Relaxed surfaces of CdSnAs2 (I-42d)

Miller indices refer to the conventional cell with roughly a = 6.1 Å, c = 12.0 Å. A slab's termination, or an adsorbate's site, needn't be the most stable one. Unless it was free, the lattice is the bulk crystal's, which may come from another functional.

A (110) slab with Cd2 beyond the crystal's formula (12 As, 8 Cd and 6 Sn atoms), relaxed in r2SCAN+rVV10:
26
Lattice="7.3817 0 0 -2.3141 7.0096 0 0 0 29.5519" pbc="T T F"
As 0.189 5.366 7.753
Cd 2.24 4.001 8.285
Cd 3.666 0.092 9.372
As 4.172 2.765 9.433
Sn -1.03 4.478 9.963
As 0.323 2.495 11.282
As 2.726 6.082 11.483
Cd -2.082 6.769 11.534
Sn 2.758 3.416 11.599
Cd -0.761 3.337 13.56
As 4.062 2.59 13.717
As -0.799 6.049 13.745
Sn 1.651 6.982 13.697
As 0.371 2.59 15.835
As 2.892 6.049 15.807
Sn -2.04 6.982 15.855
Cd 2.93 3.337 15.992
Sn -0.933 3.416 17.953
Cd 1.609 6.769 18.018
As -0.965 6.082 18.068
As 4.014 2.495 18.269
Sn 2.66 4.478 19.589
As 0.481 2.765 20.119
Cd -0.025 0.092 20.18
Cd 5.931 4.001 21.267
As 3.88 5.366 21.799

A (110) slab with Sn2 beyond the crystal's formula (20 As, 10 Cd and 12 Sn atoms), relaxed in r2SCAN+rVV10:
42
Lattice="8.6495 0 0 0 11.9642 0 0 0 29.5166" pbc="T T F"
As 4.396 4.644 9.197
As 0.035 4.603 9.3
Sn 8.527 7.416 9.422
Cd 2.265 3.332 10.012
Sn 6.539 3.424 9.987
Sn 0.062 11.455 11.08
As 2.062 7.587 11.249
As 6.695 1.31 11.429
As 2.094 1.235 11.53
Sn 4.17 5.99 11.451
As 6.508 7.328 11.452
Cd 0.135 5.79 11.93
Cd 4.43 0.175 11.956
Cd 6.367 2.821 13.639
As 4.22 4.368 13.583
Cd 1.972 8.82 13.615
Sn 6.605 8.873 13.56
As 8.606 10.521 13.607
Sn 2.181 2.692 13.712
As 4.325 10.207 13.727
As 0.016 4.14 13.864
As 6.491 7.172 15.566
Cd 4.223 5.798 15.808
As 2.183 1.201 15.882
As 6.388 1.508 15.926
Sn 0.036 5.78 15.891
As 2.111 7.401 15.873
Sn 4.426 11.769 15.876
Cd 8.46 11.845 15.902
Cd 2.269 3.193 17.594
Cd 6.547 8.752 17.566
As 8.581 4.25 18.03
As 4.544 4.34 18.048
Sn 2.029 8.963 18.03
As 4.324 10.346 18.058
As 8.533 10.516 18.212
Sn 6.523 2.504 18.433
Sn 4.406 6.433 19.532
Cd 0.134 6.326 19.563
Sn 6.419 10.411 20.06
As 6.55 7.603 20.222
As 2.266 7.664 20.313

A (110) slab (14 As, 7 Cd and 7 Sn atoms), relaxed in r2SCAN+rVV10:
28
Lattice="7.3817 0 0 -2.3141 7.0096 0 0 0 27.3895" pbc="T T F"
As -1.221 6.129 6.789
As 3.669 2.739 7.091
Cd 3.325 0.147 7.683
Sn 5.986 3.785 7.69
Cd -2.172 6.825 9.197
As 0.108 2.492 9.348
Sn 2.551 3.458 9.346
As 2.658 6.078 9.422
As 3.766 2.575 11.506
Cd -1.123 3.442 11.533
As -1.018 6.098 11.52
Sn 1.46 6.967 11.571
As 0.116 2.553 13.68
Cd 2.597 3.459 13.695
As 2.68 6.099 13.709
Sn -2.227 6.947 13.695
Sn -1.09 3.439 15.819
As 3.803 2.627 15.884
As -1.043 6.065 15.87
Cd 1.447 6.997 15.857
As 0.129 2.58 17.967
Sn 2.584 3.503 18.044
As 2.735 6.126 18.041
Cd -2.094 6.933 18.192
Sn 3.35 0.139 19.7
Cd 5.971 3.806 19.707
As 3.617 2.667 20.299
As -1.136 6.248 20.601

A (110) slab with As4Cd2 beyond the crystal's formula (14 As, 7 Cd and 5 Sn atoms), relaxed in r2SCAN+rVV10:
26
Lattice="7.3817 0 0 -2.3141 7.0096 0 0 0 27.3895" pbc="T T F"
As 3.87 3.306 7.054
As -1.345 4.32 7.597
Cd 4.438 1.019 7.972
As -0.289 2.59 9.064
Sn 2.226 3.458 9.199
Cd 5.121 6.189 9.28
As 2.467 6.082 9.542
As 3.566 2.76 11.424
Cd 6.175 3.433 11.395
Sn 3.614 0.147 11.638
As -1.097 6.145 11.619
As -0.057 2.659 13.642
Sn 7.308 0.054 13.695
Cd 2.438 3.574 13.695
As 2.525 6.23 13.747
Sn 6.06 3.532 15.752
As -1.112 6.125 15.77
Cd 3.743 0.07 15.995
As 3.564 2.758 15.966
As 0.066 2.76 17.847
Cd 0.796 0.207 18.109
Sn 2.482 3.812 18.191
As 2.518 6.472 18.326
Cd 5.491 2.476 19.417
As 0.543 6.933 19.793
As 3.142 2.298 20.336

A (110) slab with Cd4Sn4 beyond the crystal's formula (16 As, 12 Cd and 12 Sn atoms), relaxed in r2SCAN+rVV10:
40
Lattice="8.6495 0 0 0 11.9642 0 0 0 27.3543" pbc="T T F"
Sn 6.615 9.898 7.761
Cd 3.914 9.024 8.312
Sn 8.599 5.815 8.813
Sn 4.331 11.788 9.112
As 6.627 7.649 9.253
As 2.143 7.446 9.364
Cd 7.036 0.022 9.998
Cd 4.471 6.299 9.966
Sn 6.66 2.628 11.333
As 8.449 4.59 11.276
As 4.452 4.196 11.491
Sn 2.144 8.948 11.5
As 8.544 10.413 11.535
As 4.284 10.452 11.488
Cd 6.374 8.78 11.658
Cd 1.973 3.327 11.803
As 2.115 1.476 13.635
As 2.166 7.283 13.557
As 6.535 1.476 13.719
Cd 0 5.744 13.677
Sn 4.325 5.741 13.677
Sn 0 11.904 13.677
Cd 4.325 11.961 13.677
As 6.484 7.283 13.797
Cd 6.677 3.327 15.551
Cd 2.275 8.78 15.697
As 0.106 10.413 15.819
As 4.198 4.196 15.863
Sn 6.506 8.948 15.854
As 4.366 10.452 15.866
Sn 1.99 2.628 16.021
As 0.2 4.59 16.078
Cd 1.613 0.022 17.357
Cd 4.178 6.299 17.388
As 6.507 7.446 17.99
As 2.022 7.649 18.102
Sn 4.319 11.788 18.242
Sn 0.051 5.815 18.541
Cd 4.736 9.024 19.042
Sn 2.034 9.898 19.593
